Relaxed structures: amorphous Co53B34Fe13

A learned potential made each cell by melting and quenching, and DFT then relaxed it at 0 K.

A cell of the glass, with its volume free (B34Co52Fe13), relaxed in r2SCAN:
99
Lattice="9.6202 0 0 0 9.6202 0 0 0 9.6202" pbc="T T T"
B 3.285 2.524 0.393
B 3.618 0.735 0.486
Co 7.947 6.196 0.497
B 4.462 7.058 0.694
Co 0.297 7.432 0.674
Co 1.864 9.279 0.716
Co 3.132 4.631 0.787
Co 7.052 3.165 0.978
Fe 9.003 0.034 1.079
Co 5.496 0.936 1.228
Co 1.46 3.137 1.235
Co 5.658 5.445 1.238
B 1.428 5.738 1.547
Co 6.469 7.944 1.513
B 7.519 1.281 1.582
B 1.003 1.184 1.799
B 1.932 7.591 1.762
Co 9.093 4.543 1.933
Co 3.955 8.679 1.92
B 8.46 7.805 2.015
Co 3.004 1.425 2.157
Fe 4.786 3.314 2.182
Co 3.411 6.343 2.276
B 7.527 6.179 2.39
B 0.583 8.588 2.468
Co 9.104 2.205 2.563
B 1.43 2.598 3.133
Co 0.199 6.585 3.076
Co 6.881 4.238 3.181
Fe 8.39 0.024 3.275
B 4.731 1.561 3.299
Co 6.704 1.912 3.342
Co 1.81 4.606 3.261
B 3.814 4.624 3.402
Fe 5.869 9.281 3.399
Fe 5.616 6.131 3.512
B 4.222 7.783 3.672
Co 2.15 7.908 3.707
Co 1.195 0.702 3.876
B 8.29 5.583 3.856
Co 7.565 7.545 3.942
Co 3.68 0.133 4.144
Co 3.153 2.641 4.228
Co 8.924 3.779 4.434
B 8.602 1.696 4.58
B 1.478 6.209 4.556
Co 3.539 6.128 4.735
Fe 0.055 8.331 5.028
Co 4.916 4.016 5.074
Co 5.585 7.852 5.293
B 3.589 8.03 5.343
B 2.157 9.113 5.256
Co 7.343 0.237 5.398
Fe 0.984 2.529 5.424
Co 6.998 5.494 5.443
Fe 6.976 2.937 5.513
B 2.653 1.196 5.559
Fe 5.089 1.346 5.596
Co 1.965 4.604 5.737
Co 9.454 5.869 5.703
Co 1.944 7.33 6.306
B 8.294 4.169 6.446
B 3.794 5.077 6.355
Co 7.873 7.647 6.376
Co 1.097 0.273 6.608
Co 8.731 1.781 6.773
Co 3.554 9.443 6.787
Fe 3.317 2.801 6.902
B 6.188 6.746 6.916
B 5.491 2.91 7.028
B 6.681 1.488 7.074
B 8.572 9.376 7.11
Co 4.174 7.002 7.189
Co 0.343 3.913 7.424
Co 5.452 4.924 7.425
B 1.105 5.767 7.435
Fe 6.074 8.983 7.371
B 0.904 2.062 7.703
Co 8.033 5.706 7.77
Co 0.259 7.526 7.846
Co 7.25 3.285 8.038
Co 2.811 4.883 8.047
B 2.013 8.76 8.256
Fe 4.999 1.32 8.367
Co 0.152 0.282 8.641
Co 2.483 1.232 8.568
B 1.897 3.217 8.799
Co 5.957 6.954 8.907
Co 7.941 8.285 8.922
Co 7.351 1.019 9.1
B 4.332 5.714 9.072
Co 4.116 8.733 9.088
B 6.655 4.866 9.181
Co 4.976 3.506 9.277
Co 0.641 5.174 9.4
Co 2.494 6.932 9.387
Fe 9.276 2.473 9.549
B 8.392 4.366 9.453
B 6.103 9.081 9.472

A cell of the glass, with its volume free (B34Co54Fe13), relaxed in r2SCAN:
101
Lattice="9.7074 0 0 0 9.7074 0 0 0 9.7074" pbc="T T T"
Fe 3.004 0.038 0.163
B 0.237 5.799 0.227
Fe 8.937 1.9 0.334
B 0.778 0.216 0.357
Co 4.2 2.027 0.353
Co 0.755 3.744 0.434
Co 0.953 7.832 0.593
Fe 6.068 0.395 0.66
B 6.856 5.471 0.687
B 3.47 5.234 0.883
Co 5.224 4.288 0.981
Fe 8.366 6.972 1.039
Co 3.38 7.317 1.043
B 5.791 2.372 1.523
Co 5.878 7.492 1.474
B 4.427 9.007 1.533
Co 1.625 1.632 1.561
Co 7.527 3.514 1.586
B 7.517 8.874 1.653
Co 1.784 5.584 1.893
Co 3.224 3.473 2.019
Co 9.197 5.008 2.042
Co 9.418 9.49 2.1
B 1.263 3.72 2.448
Co 2.195 9.083 2.403
Fe 4.14 1.215 2.569
Co 6.814 5.572 2.61
Co 7.217 1.528 2.761
Co 9.45 2.411 2.794
Co 4.277 5.703 2.815
B 2.455 7.115 2.886
Co 6.009 9.35 3.102
Co 5.6 3.523 3.193
Fe 0.458 7.245 3.289
B 1.043 0.656 3.427
Fe 4.09 8.109 3.393
B 5.925 7.126 3.53
Co 7.877 7.86 3.5
B 2.662 4.496 3.586
B 8.554 5.865 3.821
Co 1.865 2.543 4.012
Co 8.001 3.943 3.96
B 3.821 2.915 4.101
B 9.431 9.148 4.104
Co 0.694 4.74 4.234
Fe 3.041 0.568 4.634
Co 5.471 1.748 4.667
Co 2.761 6.216 4.715
B 4.781 6.504 4.732
B 9.582 3.008 4.85
Co 7.469 0.363 4.941
B 7.921 2.264 5.045
Co 6.766 5.859 4.984
Co 0.141 1.083 5.117
Co 4.667 4.467 5.245
B 6.576 3.607 5.282
B 2.585 4.065 5.296
Fe 1.521 8.55 5.282
Co 6.195 8.195 5.356
Co 3.881 8.279 5.607
Co 9.119 6.098 5.779
B 1.377 5.64 6.035
Co 8.857 8.503 6.01
B 4.926 0.455 6.055
Co 3.503 2.28 6.22
Co 1.181 3.013 6.428
Co 8.553 3.64 6.526
B 1.438 0.957 6.63
B 7.365 6.96 6.64
Co 6.661 2.039 6.734
B 0.66 7.25 6.72
Fe 5.106 6.593 6.826
Co 6.441 4.596 7.087
Co 3.014 4.857 7.07
Co 2.538 7.149 7.124
B 5.028 8.8 7.109
Co 9.054 1.06 7.422
B 8.182 5.519 7.364
Co 3.036 9.662 7.352
Fe 7.084 8.885 7.627
Co 0.576 5.025 7.77
Co 4.704 3.364 7.916
Fe 0.918 8.926 8.05
Co 5.19 0.858 8.11
B 8.044 2.64 8.167
B 0.075 3.087 8.211
B 3.36 1.773 8.257
Co 9.07 7.1 8.306
B 7.335 1.038 8.579
Co 1.44 1.612 8.67
Co 6.754 6.556 8.659
Co 4.39 5.823 8.899
B 2.707 7.898 8.934
B 6.076 4.682 9.013
Co 4.848 8.236 9
Fe 8.277 4.54 9.129
Co 2.843 3.685 9.19
Co 2.063 5.958 9.205
Co 6.476 2.684 9.313
Co 8.572 9.276 9.51
B 6.931 8.223 9.688

A cell of the glass, with its volume free (B34Co52Fe13), relaxed in r2SCAN:
99
Lattice="9.6019 0 0 0 9.6019 0 0 0 9.6019" pbc="T T T"
B 4.063 7.835 0.237
Co 5.725 1.807 0.251
B 3.856 6.073 0.465
B 1.049 8.852 0.641
Co 5.316 4.48 0.691
Co 6.948 8.224 0.961
B 9.122 2.147 1.305
Co 7.291 5.868 1.299
Co 2.339 7.321 1.315
Fe 4.943 9.533 1.337
Co 7.319 3.381 1.429
Co 3.816 2.577 1.462
B 1.37 5.425 1.492
Co 2.486 0.509 1.57
Co 7.453 0.91 1.718
Co 1.449 3.192 1.739
Co 9.307 7.485 1.711
Co 4.883 7.034 1.981
Co 0.139 0.3 2.131
B 5.581 1.787 2.234
Co 9.234 4.924 2.188
Co 3.281 5.055 2.152
B 5.758 5.266 2.485
B 3.583 8.562 2.511
B 8.081 8.873 2.711
Co 9.127 2.734 3.232
B 2.867 3.144 3.178
B 3.195 6.791 3.278
Co 4.043 0.971 3.369
Fe 4.911 3.502 3.357
Fe 7.43 6.922 3.382
Co 7.278 4.505 3.538
Co 1.088 6.518 3.566
Co 1.603 1.502 3.651
Fe 6.92 2.116 3.695
Fe 1.893 8.803 3.671
Co 6.339 9.352 3.671
B 9.312 8.096 3.765
B 1.312 3.49 3.995
Co 5.112 5.827 4.271
Co 4.228 8.189 4.343
Fe 8.939 0.602 4.449
Co 2.788 4.886 4.505
Fe 9.344 4.729 4.679
B 6.037 7.564 4.879
B 2.82 6.926 5.013
B 6.134 4.121 5.114
B 9.11 6.76 5.097
B 3.767 0.397 5.267
Co 5.246 1.973 5.311
Fe 2.922 2.567 5.273
B 4.464 4.135 5.431
B 1.871 0.595 5.533
B 6.982 0.87 5.459
Co 7.79 8.346 5.508
Co 7.271 5.805 5.602
Co 0.657 8.379 5.607
Co 0.46 2.316 5.696
Co 7.68 3.01 5.709
B 1.457 4.101 5.812
Co 1.381 6.149 6.116
Co 5.516 9.218 6.16
Co 2.936 8.481 6.44
Fe 5 6.88 6.662
B 4.327 2.956 6.775
Fe 3.191 4.748 6.942
Co 8.241 0.869 6.956
Co 9.407 4.342 7.088
Co 3.557 1.113 7.188
Co 5.808 4.433 7.193
Co 8.852 6.692 7.236
B 9.028 8.727 7.208
Co 1.056 0.467 7.342
Co 6.087 1.727 7.519
B 6.919 6.279 7.516
Co 1.848 2.924 7.649
B 9.497 2.237 7.73
B 7.826 3.174 7.696
Co 7.088 8.333 7.849
B 1.326 5.559 7.994
Fe 1.062 7.819 8.205
Co 3.178 6.809 8.259
B 4.324 5.149 8.585
Co 4.999 9.176 8.566
Co 4.155 3.113 8.651
Co 7.67 4.924 8.791
B 6.471 3.327 8.887
Co 2.7 9.19 9.035
Fe 5.677 6.682 9.082
B 6.884 0.277 9.232
Co 8.064 1.906 9.187
B 7.916 6.969 9.154
Co 8.87 9.111 9.3
B 3.794 1.245 9.352
Fe 0.172 3.701 9.406
Co 2.413 4.699 9.462
Co 0.157 6.025 9.544
Co 0.844 1.352 9.565
B 2.401 2.608 9.599

A cell of the glass, with its volume free (B34Co54Fe13), relaxed in r2SCAN:
101
Lattice="9.7022 0 0 0 9.7022 0 0 0 9.7022" pbc="T T T"
B 1.733 7.76 0.119
Co 9.447 7.904 0.054
Fe 0.687 0.46 0.152
Fe 7.53 9.441 0.155
Fe 9.054 5.553 0.377
B 5.849 3.079 0.561
Co 5.162 4.912 0.829
Co 4.729 1.267 0.924
B 4.096 3.211 0.949
Co 2.429 4.433 0.992
Co 3.332 6.808 0.952
Co 8.704 1.647 1.291
B 6.699 1.691 1.333
B 7.134 5.72 1.265
B 7.849 7.327 1.4
B 2.657 0.886 1.519
Co 7.582 3.783 1.583
Co 5.71 7.104 1.608
Co 1.163 2.324 1.805
B 0.137 4.097 1.756
Co 1.009 6.567 1.856
Co 1.451 8.907 1.94
Co 3.852 8.957 2.055
Co 8.776 8.956 2.099
Fe 6.237 9.378 2.251
B 4.389 5.804 2.52
Co 5.622 2.886 2.614
Co 3.308 2.562 2.735
B 2.687 5.982 2.739
Fe 8.755 5.634 2.839
B 4.486 0.878 2.97
Co 7.398 1.388 3.267
Co 1.546 4.371 3.305
Fe 6.201 5.149 3.44
Co 7.258 7.562 3.436
Co 0.158 0.724 3.509
Co 9.159 3.113 3.524
Fe 4.807 7.64 3.676
B 1.49 2.401 3.764
Co 2.388 7.887 3.776
Co 2.54 0.567 3.93
B 4.467 3.776 3.976
Co 9.691 7.723 4.047
B 8.112 9.259 4.028
B 1.447 6.163 4.093
B 8.098 4.563 4.493
Fe 3.614 5.582 4.532
Co 4.756 1.796 4.675
B 7.838 6.231 4.725
Co 6.946 3.012 4.831
Co 6.093 9.432 4.833
Co 2.827 3.189 5.188
B 1.827 4.901 5.421
Co 9.668 5.604 5.406
Co 8.339 0.999 5.485
Co 0.689 2.076 5.512
Fe 5.939 6.631 5.47
B 8.981 3.544 5.584
Co 0.801 9.368 5.62
Fe 3.696 8.381 5.681
Co 7.992 8.042 5.823
Fe 5.142 4.124 5.926
Co 1.95 6.853 6.101
B 4.706 0.415 6.247
B 0.157 7.645 6.304
Co 2.749 0.899 6.363
B 4.148 6.47 6.377
Co 7.578 4.944 6.495
B 4.24 2.301 6.622
B 7.078 9.599 6.642
Co 6.211 1.686 6.704
Co 0.977 3.889 7.016
Co 3.159 4.909 7.064
B 7.106 6.77 7.237
Co 5.655 8.249 7.244
Co 8.476 2.762 7.367
B 6.493 3.518 7.441
B 2.713 2.693 7.456
B 3.419 9.132 7.606
Co 0.879 1.416 7.749
Co 9.026 6.67 7.733
Co 5.45 5.653 7.786
Co 8.79 9.469 7.758
Co 1.355 8.526 7.866
B 9.123 4.703 8.034
B 6.353 0.248 8.215
Co 4.456 0.967 8.222
Co 3.465 7.209 8.162
Co 4.627 3.373 8.517
B 2.372 3.941 8.669
Fe 1.414 5.885 8.842
B 8.825 1.517 8.937
Co 6.885 1.978 9.037
Co 7.262 4.469 8.984
B 3.679 5.279 9.084
Co 7.037 6.993 9.227
Fe 0.298 3.303 9.428
B 4.982 6.683 9.445
Co 2.642 2.135 9.546
Co 5.185 8.706 9.568
Co 2.943 9.334 9.576
